Relaxed structures: Fm-3m Au(100) on Pmmn RuB2(001)

5 cells of Au(100) on 3 of RuB2(001), with [011] along [100]; the film is strained by −1.6% and −4.1% in the plane and +4.3% along its normal. The learned potential PET-MAD placed the film on the substrate, for up to three pairs of terminations. DFT then relaxed up to 6 Å on each side of the interface, with the rest of the substrate held and the rest of the film rigid, and the same atoms of each slab alone.

The interface (Au30B36Ru18), relaxed in r2SCAN+rVV10:
84
Lattice="2.8609 0 0 0 13.9347 0 0 0 38.4" pbc="T T F"
Ru 1.43 2.322 7.42
Ru 1.43 6.967 7.42
Ru 1.43 11.612 7.42
B 2.859 0.849 8.09
B 0 3.797 8.089
B 2.859 5.494 8.09
B 0 8.442 8.089
B 2.859 10.139 8.09
B 0 13.087 8.089
B 1.43 1.388 9.245
B 1.43 3.258 9.245
B 1.43 6.033 9.245
B 1.43 7.903 9.245
B 1.43 10.678 9.245
B 1.43 12.548 9.245
Ru 0 0 10.129
Ru 0 4.645 10.129
Ru 0 9.29 10.129
Ru 1.43 2.324 11.309
Ru 1.43 6.968 11.309
Ru 1.43 11.613 11.309
B 0 0.907 12.163
B 0 3.738 12.163
B 0 5.552 12.163
B 0 8.383 12.163
B 0 10.197 12.163
B 0 13.028 12.163
B 1.43 1.415 13.275
B 1.43 3.229 13.275
B 1.43 6.06 13.275
B 1.43 7.874 13.275
B 1.43 10.705 13.275
B 1.43 12.519 13.275
Ru 0 0.002 14.123
Ru 0 4.645 14.127
Ru 0 9.29 14.117
Ru 1.429 11.621 15.302
Ru 1.429 2.325 15.362
Ru 1.429 6.967 15.357
B 2.86 0.89 16.193
B 2.86 3.731 16.21
B 2.86 5.559 16.206
B 2.86 8.409 16.175
B 2.86 10.241 16.189
B 2.86 12.993 16.206
B 1.429 1.353 17.286
B 1.43 3.24 17.33
B 1.43 6.052 17.32
B 1.429 7.951 17.259
B 1.429 10.761 17.331
B 1.429 12.46 17.36
Ru 0 4.648 18.114
Ru 2.86 9.328 18.068
Ru 2.86 13.905 18.087
Au 1.427 2.161 19.394
Au 1.429 7.142 19.354
Au 1.428 12.912 20.24
Au 1.429 10.031 20.321
Au 1.433 4.675 20.53
Au 2.857 0.36 22.244
Au 0.004 3.04 22.28
Au 2.859 8.667 22.313
Au 2.859 11.5 22.34
Au 0.002 5.982 22.474
Au 1.431 1.716 24.416
Au 1.428 12.898 24.447
Au 1.432 4.49 24.475
Au 1.431 7.342 24.492
Au 1.429 10.116 24.453
Au 2.86 0.346 26.577
Au 2.86 3.133 26.577
Au 2.86 5.92 26.577
Au 2.86 8.707 26.577
Au 2.86 11.493 26.577
Au 1.424 1.731 28.737
Au 1.424 4.518 28.737
Au 1.424 7.305 28.737
Au 1.424 10.092 28.737
Au 1.424 12.879 28.737
Au 2.856 0.339 30.892
Au 2.856 3.126 30.892
Au 2.856 5.913 30.892
Au 2.856 8.7 30.892
Au 2.856 11.487 30.892

The strained slab of Fm-3m Au(100) alone (Au30), relaxed in r2SCAN+rVV10:
30
Lattice="2.8609 0 0 0 13.9347 0 0 0 24" pbc="T T F"
Au 1.433 1.753 6.723
Au 1.434 4.54 6.723
Au 1.435 7.327 6.723
Au 1.434 10.114 6.723
Au 1.432 12.901 6.723
Au 0 0.359 8.822
Au 0.001 3.146 8.822
Au 0.002 5.933 8.822
Au 0.002 8.72 8.822
Au 0.001 11.507 8.822
Au 1.429 1.752 10.95
Au 1.429 4.538 10.95
Au 1.43 7.326 10.949
Au 1.429 10.112 10.949
Au 1.428 12.899 10.949
Au 2.857 0.357 13.07
Au 2.857 3.143 13.07
Au 2.857 5.931 13.07
Au 2.857 8.717 13.07
Au 2.857 11.504 13.07
Au 1.421 1.742 15.23
Au 1.421 4.529 15.23
Au 1.421 7.316 15.23
Au 1.421 10.103 15.23
Au 1.421 12.89 15.23
Au 2.853 0.35 17.386
Au 2.853 3.137 17.386
Au 2.853 5.924 17.386
Au 2.853 8.711 17.386
Au 2.853 11.498 17.386
